Relaxed crystal structures

SnGeSi2 (I212121), relaxed in r2SCAN:
{"group": "I2_12_12_1", "cell": {"a": 5.778, "b": 5.785, "c": 11.474}, "sites": [["Sn", "4c", 0, 0.25, 0.3771], ["Si", "4c", 0, 0.25, 0.8775], ["Ge", "4a", 0.284, 0, 0.25], ["Si", "4b", 0.25, 0.466, 0]]}

SnGeSi2 (Pna21), relaxed in r2SCAN:
{"group": "Pna2_1", "cell": {"a": 7.007, "b": 8.134, "c": 6.718}, "sites": [["Sn", "4a", 0.0832, 0.6208, 0.994], ["Si", "4a", 0.0795, 0.1296, -0.0138], ["Ge", "4a", 0.0692, 0.1093, 0.3456], ["Si", "4a", 0.0997, 0.6413, 0.381]]}
